Relaxed structures: PdSn with Fe on 2 of 12 Pd sites and Bi on 6 of 12 Sn sites

The cell and atoms relaxed within their starting symmetry. The learned potential PET-MAD chose the sites of any additives.

The crystal (Bi6Fe2Pd10Sn6), relaxed in r2SCAN:
{"group": "P-1", "cell": {"a": 6.969, "b": 8.409, "c": 10.067, "alpha": 65.39, "beta": 86.53, "gamma": 72.53}, "sites": [["Bi", "2i", 0.1163, 0.9156, 0.3581], ["Bi", "2i", 0.2153, 0.0869, 0.9749], ["Bi", "2i", 0.4389, 0.9154, 0.6974], ["Fe", "2i", 0.1732, 0.7374, 0.1696], ["Pd", "2i", 0.153, 0.2654, 0.6659], ["Pd", "2i", 0.1647, 0.267, 0.1624], ["Pd", "2i", 0.1666, 0.7371, 0.6693], ["Pd", "2i", 0.4908, 0.2601, 0.4986], ["Pd", "2i", 0.4923, 0.7381, 0.0122], ["Sn", "2i", 0.1146, 0.4146, 0.3627], ["Sn", "2i", 0.2252, 0.581, 0.9691], ["Sn", "2i", 0.4427, 0.4207, 0.6903]]}
